Relaxed point defects in Sr4CN4 (Pnma)

Each is one defect in a periodic cell, named by the atoms that it adds and removes. Nearby atoms may have rearranged, and its site needn't be the most stable one. Unless it was free, the lattice is the bulk crystal's, which may come from another functional.

One N vacancy (C12N47Sr48, charge -3), relaxed in r2SCAN+rVV10:
107
Lattice="0 -11.4091 0 -12.2694 0 0 0 0 -14.188" pbc="T T T"
Sr -1.502 -10.457 -13.817
Sr -1.545 -6.667 -13.818
Sr -1.551 -2.838 -13.814
N -9.16 -6.655 -13.177
N -9.164 -2.854 -13.184
Sr -4.893 -8.62 -12.888
Sr -4.809 -4.751 -12.911
Sr -4.917 -0.877 -12.886
C -8.403 -10.483 -12.75
N -7.118 -10.531 -12.728
C -8.009 -6.654 -12.738
C -8.013 -2.87 -12.743
N -0.145 -8.577 -12.515
N -0.214 -4.754 -12.525
N -0.153 -0.932 -12.517
N -6.834 -6.654 -12.334
N -6.839 -2.885 -12.338
N -3.524 -10.452 -11.867
N -3.509 -6.67 -11.912
N -3.512 -2.842 -11.908
Sr -11.051 -10.462 -11.548
Sr -11.245 -6.65 -11.45
Sr -11.242 -2.853 -11.45
Sr -2.017 -8.58 -10.887
Sr -2.057 -4.753 -10.871
Sr -2.025 -0.93 -10.89
Sr -8.149 -8.676 -10.535
Sr -8.158 -4.757 -10.485
Sr -8.139 -0.839 -10.537
Sr -5.057 -6.678 -9.807
Sr -5.054 -2.835 -9.806
Sr -4.964 -10.463 -9.699
N -9.584 -6.667 -9.459
N -9.583 -2.854 -9.458
N -9.614 -10.459 -9.329
N -0.714 -10.461 -9.161
N -0.724 -6.668 -9.229
N -0.722 -2.842 -9.236
N -6.32 -8.576 -8.781
N -6.315 -4.757 -8.805
N -6.315 -0.942 -8.768
C -1.815 -10.454 -8.589
C -1.822 -6.668 -8.647
C -1.816 -2.835 -8.647
Sr -10.93 -8.557 -8.416
Sr -10.923 -4.754 -8.442
Sr -10.929 -0.956 -8.421
N -2.926 -6.664 -8.084
N -2.919 -2.839 -8.082
N -2.911 -10.448 -8.007
Sr -7.703 -10.46 -7.489
Sr -7.704 -6.682 -7.544
Sr -7.705 -2.828 -7.544
Sr -4.58 -8.553 -6.656
Sr -4.584 -4.756 -6.685
Sr -4.577 -0.952 -6.657
N -9.334 -8.548 -6.083
N -9.375 -4.76 -6.108
N -9.335 -0.962 -6.083
Sr -1.346 -10.457 -5.759
Sr -1.354 -6.644 -5.769
Sr -1.35 -2.859 -5.767
C -10.454 -8.563 -5.556
C -10.487 -4.754 -5.561
C -10.455 -0.946 -5.556
N -5.934 -6.65 -5.369
N -5.933 -2.853 -5.366
N -5.922 -10.457 -5.349
N -11.571 -8.569 -5.011
N -11.582 -4.747 -4.974
N -11.57 -0.928 -5.008
N -2.681 -8.553 -4.733
N -2.683 -4.75 -4.742
N -2.681 -0.947 -4.731
Sr -7.211 -8.558 -4.372
Sr -7.24 -4.754 -4.419
Sr -7.214 -0.943 -4.369
Sr -4.093 -10.457 -3.659
Sr -4.097 -6.647 -3.688
Sr -4.095 -2.857 -3.684
Sr -10.178 -10.455 -3.317
Sr -10.206 -6.648 -3.348
Sr -10.203 -2.85 -3.344
Sr -0.995 -8.554 -2.749
Sr -1.008 -4.752 -2.745
Sr -0.995 -0.946 -2.749
N -8.77 -8.509 -2.311
N -8.751 -4.749 -2.303
N -8.769 -0.987 -2.309
N -5.42 -8.5 -1.788
N -5.425 -4.745 -1.797
N -5.419 -0.989 -1.792
N -12.038 -10.454 -1.678
N -12.047 -6.65 -1.68
N -12.044 -2.848 -1.675
C -4.235 -8.54 -1.411
C -4.24 -4.751 -1.422
C -4.236 -0.959 -1.409
Sr -7.456 -6.652 -1.273
Sr -7.452 -2.847 -1.273
Sr -7.472 -10.459 -1.173
N -3.067 -8.586 -1.02
N -3.076 -4.758 -1.015
N -3.066 -0.924 -1.022
Sr -10.703 -8.524 -0.407
Sr -10.73 -4.75 -0.376
Sr -10.694 -0.967 -0.401

One C vacancy (C11N48Sr48, charge -3, atomic moments summing to 0.7 μB), relaxed in r2SCAN+rVV10:
107
Lattice="0 -11.4091 0 -12.2694 0 0 0 0 -14.188" pbc="T T T"
Sr -1.502 -10.456 -13.757
Sr -1.534 -6.669 -13.768
Sr -1.533 -2.835 -13.771
N -9.107 -6.529 -13.174
N -9.118 -2.926 -13.171
N -9.361 -10.396 -13.052
Sr -4.763 -8.642 -12.913
Sr -4.732 -4.758 -12.917
Sr -4.768 -0.878 -12.91
C -7.948 -6.544 -12.754
C -7.958 -2.955 -12.754
N -0.195 -4.753 -12.46
N -0.242 -1.006 -12.452
N -0.248 -8.497 -12.446
N -6.772 -6.576 -12.36
N -6.78 -2.967 -12.364
N -6.489 -10.47 -12.3
N -3.313 -10.459 -11.861
N -3.456 -6.631 -11.842
N -3.455 -2.881 -11.838
Sr -11.243 -10.459 -11.461
Sr -11.178 -6.649 -11.493
Sr -11.189 -2.855 -11.483
Sr -8.161 -8.836 -10.968
Sr -8.153 -0.752 -10.856
Sr -2.05 -8.542 -10.777
Sr -2.047 -4.759 -10.796
Sr -2.047 -0.964 -10.782
Sr -8.223 -4.757 -10.483
Sr -5.125 -10.468 -9.944
Sr -5.157 -6.674 -9.898
Sr -5.139 -2.857 -9.881
N -9.595 -10.469 -9.426
N -9.664 -6.598 -9.432
N -9.644 -2.88 -9.44
N -0.714 -2.852 -8.859
N -0.662 -10.451 -8.842
N -6.32 -8.577 -8.83
N -0.721 -6.636 -8.832
N -6.372 -4.763 -8.815
N -6.341 -0.956 -8.847
C -1.855 -10.462 -8.492
C -1.918 -6.645 -8.496
C -1.906 -2.861 -8.506
Sr -10.835 -8.563 -8.44
Sr -10.936 -4.748 -8.38
Sr -10.844 -0.941 -8.423
N -3.023 -10.473 -8.094
N -3.09 -6.657 -8.112
N -3.073 -2.867 -8.106
Sr -7.683 -10.456 -7.625
Sr -7.719 -6.741 -7.613
Sr -7.715 -2.787 -7.592
Sr -4.644 -8.583 -6.739
Sr -4.667 -4.765 -6.734
Sr -4.643 -0.931 -6.736
N -9.279 -8.581 -6.098
N -9.322 -4.748 -6.105
N -9.275 -0.934 -6.075
Sr -1.346 -10.459 -5.792
Sr -1.361 -6.662 -5.809
Sr -1.366 -2.85 -5.81
C -10.421 -8.569 -5.63
C -10.462 -4.747 -5.634
C -10.423 -0.935 -5.62
N -5.908 -10.464 -5.364
N -5.966 -6.676 -5.378
N -5.967 -2.836 -5.382
N -11.581 -8.551 -5.183
N -11.629 -4.747 -5.203
N -11.588 -0.944 -5.187
N -2.651 -8.561 -4.77
N -2.681 -4.757 -4.81
N -2.655 -0.954 -4.771
Sr -7.247 -4.758 -4.435
Sr -7.189 -8.591 -4.317
Sr -7.184 -0.918 -4.307
Sr -4.115 -6.657 -3.757
Sr -4.117 -2.859 -3.758
Sr -4.084 -10.46 -3.702
Sr -10.119 -10.451 -3.261
Sr -10.229 -6.666 -3.337
Sr -10.226 -2.827 -3.332
Sr -1.007 -8.559 -2.717
Sr -1.075 -4.749 -2.735
Sr -1.01 -0.939 -2.714
N -8.795 -8.485 -2.269
N -8.791 -4.745 -2.339
N -8.794 -1.007 -2.254
N -5.394 -8.433 -1.871
N -5.444 -4.757 -1.925
N -5.388 -1.089 -1.879
N -12.04 -10.454 -1.715
N -12.095 -6.615 -1.714
N -12.094 -2.876 -1.714
C -4.225 -8.512 -1.458
C -4.284 -4.754 -1.483
C -4.223 -1.002 -1.459
Sr -7.47 -6.647 -1.29
Sr -7.468 -2.853 -1.284
N -3.077 -8.605 -1.012
N -3.143 -4.751 -1.01
N -3.078 -0.9 -1.006
Sr -7.626 -10.449 -0.657
Sr -10.741 -4.745 -0.413
Sr -10.661 -8.61 -0.296
Sr -10.659 -0.877 -0.289

One interstitial N atom (C12N49Sr48, charge +1, atomic moments summing to 1.2 μB), loosely relaxed in r2SCAN+rVV10:
109
Lattice="0 -11.4091 0 -12.2694 0 0 0 0 -14.188" pbc="T T T"
Sr -1.506 -10.445 -13.795
Sr -1.554 -6.637 -13.824
Sr -1.475 -2.828 -13.828
N -9.07 -10.387 -13.249
N -9.234 -6.621 -13.232
N -9.102 -2.838 -13.173
Sr -5.022 -5.114 -13.092
Sr -4.791 -8.631 -12.899
Sr -4.801 -0.854 -12.896
C -7.929 -10.465 -12.788
C -8.082 -6.72 -12.815
C -7.949 -2.855 -12.728
N -0.228 -8.529 -12.469
N -0.284 -4.72 -12.463
N -0.147 -0.889 -12.452
N -6.763 -10.538 -12.364
N -6.9 -6.82 -12.44
N -3.748 -3.289 -12.26
N -6.78 -2.876 -12.301
N -3.536 -6.682 -11.883
N -3.464 -10.455 -11.845
Sr -11.093 -10.39 -11.57
N -3.133 -2.418 -11.592
Sr -11.234 -6.629 -11.476
Sr -11.225 -2.829 -11.46
Sr -2.047 -8.508 -10.809
Sr -2.067 -4.803 -10.81
Sr -1.822 -0.649 -10.663
Sr -8.172 -8.551 -10.482
Sr -8.208 -4.769 -10.499
Sr -8.195 -0.969 -10.494
Sr -5.088 -10.476 -9.785
Sr -5.072 -6.686 -9.771
Sr -5.141 -2.886 -9.841
N -9.617 -10.464 -9.453
N -9.621 -6.648 -9.446
N -9.618 -2.864 -9.426
N -0.704 -6.562 -9.038
N -0.686 -2.76 -8.949
N -0.698 -10.302 -8.789
N -6.358 -8.577 -8.815
N -6.353 -4.759 -8.828
N -6.348 -1.008 -8.834
C -1.854 -6.633 -8.568
C -1.872 -2.839 -8.581
C -1.889 -10.355 -8.436
Sr -10.919 -8.552 -8.403
Sr -10.931 -4.746 -8.394
Sr -10.911 -0.945 -8.39
N -3.033 -2.929 -8.173
N -3.057 -10.452 -8.058
N -2.988 -6.709 -8.089
Sr -7.684 -10.468 -7.514
Sr -7.695 -6.669 -7.513
Sr -7.708 -2.864 -7.504
Sr -4.616 -8.566 -6.676
Sr -4.607 -4.76 -6.682
Sr -4.613 -0.965 -6.688
N -9.297 -8.578 -6.126
N -9.303 -4.767 -6.107
N -9.302 -0.962 -6.114
Sr -1.353 -10.459 -5.771
Sr -1.385 -6.666 -5.814
Sr -1.385 -2.859 -5.843
C -10.443 -8.56 -5.665
C -10.451 -4.746 -5.654
C -10.446 -0.957 -5.649
N -5.961 -10.472 -5.392
N -5.963 -6.657 -5.391
N -5.955 -2.862 -5.387
N -11.608 -8.542 -5.234
N -11.619 -4.731 -5.23
N -11.61 -0.952 -5.214
N -2.687 -8.563 -4.758
N -2.683 -4.759 -4.796
N -2.685 -0.968 -4.767
Sr -7.221 -8.566 -4.414
Sr -7.22 -4.755 -4.385
Sr -7.225 -0.963 -4.404
Sr -4.132 -10.47 -3.718
Sr -4.117 -6.655 -3.721
Sr -4.113 -2.866 -3.719
Sr -10.255 -10.456 -3.405
Sr -10.268 -6.648 -3.415
Sr -10.242 -2.842 -3.384
Sr -1.056 -4.748 -2.767
Sr -1.086 -8.542 -2.715
Sr -1.073 -0.948 -2.722
N -8.828 -8.548 -2.365
N -8.824 -4.742 -2.333
N -8.806 -0.951 -2.34
N -5.476 -8.549 -1.86
N -5.478 -4.773 -1.839
N -5.443 -0.932 -1.823
N -12.084 -10.454 -1.724
N -12.089 -6.639 -1.727
N -12.088 -2.838 -1.678
C -4.283 -4.77 -1.484
C -4.306 -8.562 -1.442
C -4.275 -0.961 -1.403
Sr -7.5 -10.45 -1.342
Sr -7.534 -6.675 -1.344
Sr -7.495 -2.845 -1.301
N -3.122 -4.791 -1.075
N -3.159 -8.579 -0.984
N -3.132 -0.983 -0.93
Sr -10.748 -8.531 -0.46
Sr -10.723 -4.754 -0.438
Sr -10.7 -0.929 -0.429

One interstitial N atom (C12N49Sr48, charge -3), loosely relaxed in r2SCAN+rVV10:
109
Lattice="0 -11.4091 0 -12.2694 0 0 0 0 -14.188" pbc="T T T"
Sr -1.53 -10.512 -13.76
Sr -1.522 -6.648 -13.765
Sr -1.496 -2.858 -13.751
N -7.529 -1.326 -13.608
N -9.135 -6.785 -13.157
N -9.167 -10.212 -13.029
N -8.961 -3.153 -13.027
Sr -4.781 -8.541 -12.913
Sr -4.858 -4.678 -12.88
C -7.755 -2.459 -12.879
Sr -4.973 -1.041 -12.908
C -7.983 -6.712 -12.722
C -8.011 -10.145 -12.605
N -0.256 -8.566 -12.445
N -0.2 -4.783 -12.43
N -0.174 -0.958 -12.43
N -6.813 -6.644 -12.315
N -6.859 -10.069 -12.156
N -6.748 -2.888 -11.991
N -3.501 -10.441 -11.85
N -3.391 -2.892 -11.871
N -3.497 -6.643 -11.845
Sr -11.085 -2.884 -11.559
Sr -11.211 -6.682 -11.473
Sr -11.247 -10.43 -11.422
Sr -2.089 -8.554 -10.8
Sr -2.053 -4.746 -10.791
Sr -2.09 -0.969 -10.823
Sr -8.212 -4.604 -10.679
Sr -8.161 -0.942 -10.647
Sr -8.245 -8.476 -10.404
Sr -5.164 -10.391 -9.862
Sr -5.226 -2.837 -9.95
Sr -5.17 -6.618 -9.847
N -9.667 -10.381 -9.373
N -9.701 -6.633 -9.369
N -9.663 -2.797 -9.397
N -0.734 -10.448 -8.922
N -0.746 -6.665 -8.862
N -6.38 -8.499 -8.763
N -6.378 -4.738 -8.764
N -0.737 -2.846 -8.796
N -6.369 -0.887 -8.807
C -1.914 -10.444 -8.53
C -1.934 -6.648 -8.501
C -1.937 -2.838 -8.474
Sr -10.941 -4.703 -8.403
Sr -10.937 -0.924 -8.41
Sr -10.981 -8.519 -8.333
N -3.069 -10.433 -8.097
N -3.098 -6.63 -8.093
N -3.111 -2.829 -8.097
Sr -7.717 -2.828 -7.579
Sr -7.718 -10.437 -7.53
Sr -7.725 -6.588 -7.51
Sr -4.638 -0.943 -6.753
Sr -4.664 -8.529 -6.702
Sr -4.657 -4.733 -6.729
N -9.293 -4.691 -6.096
N -9.293 -0.903 -6.133
N -9.271 -8.52 -6.025
Sr -1.377 -10.458 -5.81
Sr -1.374 -6.657 -5.802
Sr -1.358 -2.855 -5.801
C -10.43 -0.966 -5.661
C -10.435 -8.578 -5.626
C -10.44 -4.766 -5.649
N -5.935 -10.443 -5.4
N -5.935 -2.847 -5.385
N -11.625 -8.624 -5.266
N -5.961 -6.654 -5.326
N -11.61 -4.823 -5.232
N -11.596 -1.022 -5.231
N -2.665 -8.557 -4.767
N -2.647 -4.748 -4.757
N -2.637 -0.949 -4.767
Sr -7.214 -4.754 -4.372
Sr -7.197 -0.944 -4.419
Sr -7.188 -8.587 -4.308
Sr -4.112 -10.47 -3.748
Sr -4.101 -6.642 -3.722
Sr -4.103 -2.844 -3.734
Sr -10.227 -2.919 -3.377
Sr -10.205 -10.492 -3.347
Sr -10.25 -6.725 -3.344
Sr -1.061 -8.598 -2.706
Sr -1.017 -4.775 -2.683
Sr -0.99 -0.992 -2.678
N -8.839 -1.026 -2.48
N -8.833 -4.9 -2.364
N -8.82 -8.62 -2.284
N -5.365 -0.914 -2.024
N -5.43 -8.527 -1.895
N -5.432 -4.752 -1.856
N -12.057 -10.486 -1.687
N -12.105 -6.709 -1.709
N -12.01 -2.887 -1.671
C -4.267 -8.57 -1.463
C -4.235 -0.963 -1.509
C -4.259 -4.762 -1.442
Sr -7.505 -6.752 -1.268
Sr -7.49 -2.925 -1.298
Sr -7.498 -10.821 -1.097
N -3.124 -8.617 -0.995
N -3.108 -4.777 -1.001
N -3.112 -1.023 -0.998
Sr -10.721 -8.597 -0.387
Sr -10.572 -4.729 -0.322
Sr -10.474 -1.05 -0.296

N in place of one Sr atom (C12N49Sr47, charge +1), relaxed in r2SCAN+rVV10:
108
Lattice="0 -11.4091 0 -12.2694 0 0 0 0 -14.188" pbc="T T T"
Sr -1.622 -10.449 -13.752
Sr -1.569 -6.651 -13.735
Sr -1.563 -2.856 -13.732
N -9.132 -6.716 -13.315
N -9.137 -2.8 -13.302
N -9.205 -10.473 -12.996
Sr -4.848 -8.597 -12.899
Sr -4.836 -0.899 -12.883
C -8.01 -6.671 -12.796
Sr -4.808 -4.735 -12.831
C -8.01 -2.833 -12.791
C -8.005 -10.46 -12.713
N -0.196 -8.563 -12.526
N -0.192 -4.761 -12.493
N -0.21 -0.942 -12.496
N -6.851 -6.614 -12.354
N -6.829 -10.449 -12.301
N -6.852 -2.862 -12.344
N -3.462 -6.654 -11.87
N -3.463 -2.846 -11.851
N -3.481 -10.447 -11.837
Sr -11.186 -6.671 -11.498
Sr -11.189 -2.843 -11.497
Sr -11.273 -10.453 -11.381
Sr -2.053 -8.548 -10.815
Sr -2.027 -4.756 -10.792
Sr -2.06 -0.948 -10.8
Sr -8.181 -8.598 -10.472
Sr -8.135 -4.758 -10.452
Sr -8.174 -0.905 -10.482
Sr -5.074 -10.447 -9.79
Sr -5.061 -6.673 -9.798
Sr -5.061 -2.837 -9.796
N -9.595 -2.846 -9.454
N -9.6 -6.665 -9.437
N -9.613 -10.449 -9.32
N -0.672 -10.443 -8.996
N -0.668 -6.65 -8.957
N -0.662 -2.854 -8.958
N -6.34 -8.549 -8.794
N -6.3 -4.762 -8.785
N -6.326 -0.945 -8.804
C -1.831 -10.449 -8.547
C -1.838 -6.659 -8.537
C -1.831 -2.853 -8.537
Sr -10.891 -4.752 -8.425
Sr -10.913 -0.962 -8.37
Sr -10.918 -8.545 -8.349
N -2.969 -10.458 -8.069
N -2.987 -6.668 -8.085
N -2.98 -2.852 -8.084
Sr -7.644 -10.454 -7.464
Sr -7.655 -6.703 -7.476
Sr -7.645 -2.818 -7.517
Sr -4.603 -8.552 -6.654
Sr -4.565 -4.754 -6.711
Sr -4.563 -0.944 -6.692
N -9.315 -4.726 -6.175
N -9.141 -0.987 -6.018
N -9.162 -8.525 -5.884
Sr -1.402 -10.45 -5.794
Sr -1.341 -6.676 -5.808
Sr -1.322 -2.828 -5.802
C -10.323 -0.99 -5.682
C -10.362 -8.533 -5.611
C -10.415 -4.696 -5.621
N -5.83 -10.448 -5.392
N -5.891 -2.86 -5.393
N -11.53 -0.988 -5.363
N -11.579 -8.541 -5.336
N -5.968 -6.704 -5.296
N -11.524 -4.692 -5.053
N -2.59 -4.757 -4.779
N -2.65 -8.54 -4.722
N -2.634 -0.952 -4.72
Sr -7.229 -4.739 -4.505
Sr -7.038 -0.878 -4.299
Sr -7.069 -8.737 -4.147
Sr -4.078 -6.61 -3.719
Sr -4.071 -2.901 -3.74
Sr -10.677 -10.503 -3.556
Sr -4.056 -10.461 -3.629
Sr -10.199 -6.539 -3.496
Sr -10.192 -2.78 -3.394
Sr -0.967 -4.749 -2.747
Sr -1.17 -8.483 -2.624
Sr -1.216 -1.022 -2.587
N -8.257 -10.732 -2.543
N -8.703 -4.712 -2.36
N -8.847 -0.544 -2.377
N -8.853 -9.624 -2.174
N -5.417 -1.207 -2.024
N -5.445 -8.211 -1.932
N -12.262 -10.464 -1.767
N -11.871 -6.687 -1.819
N -11.941 -2.82 -1.759
N -5.464 -4.644 -1.495
C -4.321 -1.091 -1.469
C -4.32 -8.379 -1.447
C -4.234 -4.706 -1.318
Sr -7.412 -2.76 -1.283
Sr -7.308 -6.464 -1.229
N -3.029 -4.766 -1.084
N -3.204 -8.553 -0.941
N -3.226 -0.961 -0.902
Sr -10.727 -8.674 -0.377
Sr -10.71 -4.746 -0.408
Sr -10.776 -0.828 -0.337

N in place of one C atom (C11N49Sr48, charge +1), loosely relaxed in r2SCAN+rVV10:
108
Lattice="0 -11.4091 0 -12.2694 0 0 0 0 -14.188" pbc="T T T"
Sr -1.554 -10.466 -13.793
Sr -1.548 -6.631 -13.785
Sr -1.54 -2.873 -13.78
N -9.205 -10.456 -13.203
N -9.136 -6.703 -13.177
N -9.135 -2.802 -13.175
Sr -4.745 -8.509 -12.905
Sr -4.778 -4.756 -12.89
Sr -4.742 -0.999 -12.905
N -8.077 -10.46 -12.834
C -7.981 -6.698 -12.741
C -7.98 -2.809 -12.739
N -6.927 -10.462 -12.507
N -0.218 -8.556 -12.474
N -0.185 -4.758 -12.462
N -0.216 -0.951 -12.473
N -6.805 -6.696 -12.337
N -6.804 -2.812 -12.334
N -3.462 -6.652 -11.866
N -3.463 -2.858 -11.866
N -3.547 -10.457 -11.839
Sr -11.212 -6.662 -11.461
Sr -11.218 -2.841 -11.467
Sr -11.321 -10.464 -11.386
Sr -2.051 -8.543 -10.811
Sr -2.035 -4.752 -10.808
Sr -2.048 -0.967 -10.813
Sr -8.165 -4.752 -10.478
Sr -8.173 -8.52 -10.434
Sr -8.169 -0.989 -10.433
Sr -5.064 -6.649 -9.81
Sr -5.07 -2.854 -9.805
Sr -4.994 -10.464 -9.711
N -9.585 -10.458 -9.456
N -9.598 -6.656 -9.412
N -9.6 -2.852 -9.41
N -0.652 -10.459 -9.025
N -0.661 -6.666 -8.963
N -0.661 -2.842 -8.961
N -6.324 -8.562 -8.81
N -6.328 -4.759 -8.818
N -6.324 -0.944 -8.81
C -1.801 -10.459 -8.552
C -1.832 -6.663 -8.545
C -1.832 -2.846 -8.544
Sr -10.901 -8.548 -8.372
Sr -10.904 -4.756 -8.37
Sr -10.901 -0.959 -8.375
N -2.93 -10.459 -8.054
N -2.984 -6.66 -8.101
N -2.984 -2.85 -8.101
Sr -7.664 -10.461 -7.486
Sr -7.669 -6.641 -7.486
Sr -7.659 -2.865 -7.49
Sr -4.573 -4.751 -6.677
Sr -4.587 -0.966 -6.655
Sr -4.584 -8.544 -6.648
N -9.273 -8.556 -6.095
N -9.262 -4.753 -6.083
N -9.273 -0.951 -6.095
Sr -1.353 -10.456 -5.788
Sr -1.353 -6.651 -5.801
Sr -1.354 -2.861 -5.803
C -10.423 -8.557 -5.644
C -10.416 -4.754 -5.645
C -10.423 -0.95 -5.644
N -5.938 -10.458 -5.369
N -5.93 -6.651 -5.378
N -5.93 -2.855 -5.375
N -11.594 -8.558 -5.228
N -11.59 -4.755 -5.235
N -11.594 -0.951 -5.228
N -2.667 -8.556 -4.763
N -2.662 -4.754 -4.767
N -2.666 -0.954 -4.763
Sr -7.196 -8.551 -4.388
Sr -7.181 -4.757 -4.367
Sr -7.193 -0.954 -4.389
Sr -4.103 -10.458 -3.711
Sr -4.092 -6.65 -3.71
Sr -4.095 -2.859 -3.708
Sr -10.251 -10.455 -3.374
Sr -10.233 -6.653 -3.392
Sr -10.233 -2.86 -3.392
Sr -1.068 -8.549 -2.73
Sr -1.054 -4.757 -2.727
Sr -1.068 -0.957 -2.723
N -8.796 -8.568 -2.308
N -8.796 -4.754 -2.315
N -8.798 -0.942 -2.308
N -5.456 -8.553 -1.867
N -5.456 -0.954 -1.868
N -5.464 -4.754 -1.847
N -12.091 -10.458 -1.718
N -12.069 -6.653 -1.718
N -12.067 -2.854 -1.721
Sr -7.442 -10.458 -1.385
C -4.286 -8.551 -1.449
C -4.289 -4.755 -1.441
C -4.285 -0.959 -1.45
Sr -7.492 -6.657 -1.284
Sr -7.49 -2.85 -1.281
N -3.138 -8.546 -0.995
N -3.135 -4.757 -1.002
N -3.137 -0.967 -0.997
Sr -10.785 -8.521 -0.438
Sr -10.731 -4.752 -0.407
Sr -10.788 -0.988 -0.43

Sr in place of one N atom (C12N47Sr49, charge +1, atomic moments summing to 0.6 μB), loosely relaxed in r2SCAN+rVV10:
108
Lattice="0 -11.4091 0 -12.2694 0 0 0 0 -14.188" pbc="T T T"
Sr -1.644 -6.635 -13.734
Sr -1.65 -2.879 -13.733
Sr -1.699 -10.456 -13.595
N -9.361 -10.46 -13.396
N -9.242 -6.564 -12.987
N -9.244 -2.94 -12.989
C -8.209 -10.46 -12.944
Sr -4.869 -8.539 -12.858
Sr -4.859 -4.754 -12.88
Sr -4.871 -0.971 -12.859
C -8.046 -6.609 -12.693
C -8.048 -2.895 -12.695
N -7.017 -10.46 -12.592
N -0.274 -4.752 -12.455
N -0.263 -8.509 -12.393
N -6.838 -6.649 -12.42
N -6.84 -2.857 -12.424
N -0.266 -1.003 -12.397
N -3.557 -10.46 -11.856
N -3.535 -6.652 -11.863
N -3.534 -2.856 -11.863
Sr -11.292 -10.459 -11.435
Sr -11.362 -6.591 -11.245
Sr -11.358 -2.917 -11.242
Sr -2.143 -4.755 -10.781
Sr -2.135 -8.523 -10.749
Sr -2.135 -0.984 -10.748
Sr -8.209 -8.532 -10.466
Sr -8.212 -0.974 -10.469
Sr -8.249 -4.752 -10.444
Sr -5.092 -6.642 -9.784
Sr -5.087 -2.87 -9.786
Sr -5.036 -10.454 -9.746
N -9.592 -10.457 -9.516
N -9.62 -2.879 -9.351
N -9.621 -6.625 -9.349
N -0.742 -10.459 -9.198
N -0.716 -6.618 -8.996
N -0.717 -2.888 -9
N -6.324 -8.558 -8.83
N -6.349 -4.753 -8.811
N -6.324 -0.951 -8.829
C -1.847 -10.459 -8.638
C -1.87 -6.63 -8.538
C -1.87 -2.875 -8.539
Sr -10.994 -8.606 -8.413
Sr -10.997 -0.903 -8.416
Sr -10.887 -4.748 -8.211
N -2.959 -10.458 -8.093
N -3.011 -6.647 -8.067
N -3.01 -2.857 -8.065
Sr -7.649 -10.454 -7.561
Sr -7.675 -6.636 -7.505
Sr -7.676 -2.876 -7.508
Sr -4.62 -8.519 -6.663
Sr -4.61 -0.982 -6.66
Sr -4.617 -4.755 -6.647
N -9.036 -8.49 -6.182
N -9.022 -1.018 -6.182
N -9.358 -4.757 -5.954
C -10.148 -8.009 -5.897
C -10.131 -1.513 -5.911
Sr -1.503 -10.456 -5.816
Sr -1.374 -6.608 -5.799
Sr -1.375 -2.893 -5.798
N -11.329 -7.8 -5.621
N -11.312 -1.738 -5.646
C -10.488 -4.759 -5.447
N -5.895 -10.457 -5.338
N -5.926 -6.634 -5.337
N -5.925 -2.869 -5.341
Sr -10.305 -10.466 -5.072
N -11.625 -4.76 -4.957
N -2.644 -8.511 -4.704
N -2.678 -4.752 -4.696
N -2.644 -0.99 -4.703
Sr -7.162 -8.543 -4.335
Sr -7.234 -4.755 -4.346
Sr -7.157 -0.959 -4.328
Sr -4.087 -10.456 -3.692
Sr -4.106 -6.622 -3.67
Sr -4.104 -2.882 -3.672
Sr -10.237 -6.673 -3.267
Sr -10.24 -2.834 -3.27
Sr -1.114 -8.536 -2.703
Sr -1.02 -4.757 -2.711
Sr -1.123 -0.969 -2.7
N -8.732 -0.96 -2.255
N -8.729 -8.546 -2.25
N -8.809 -4.751 -2.198
Sr -10.148 -10.458 -1.971
N -5.403 -8.548 -1.83
N -5.477 -4.748 -1.772
N -5.405 -0.95 -1.842
N -12.095 -6.718 -1.618
N -12.099 -2.79 -1.618
C -4.238 -8.574 -1.394
C -4.291 -4.753 -1.399
C -4.244 -0.931 -1.397
Sr -7.191 -10.456 -1.278
Sr -7.461 -6.623 -1.217
Sr -7.462 -2.879 -1.217
N -3.128 -4.759 -0.992
N -3.1 -8.603 -0.923
N -3.109 -0.912 -0.917
Sr -10.778 -4.756 -0.301
Sr -10.81 -8.205 -0.034
Sr -10.809 -1.299 -0.037
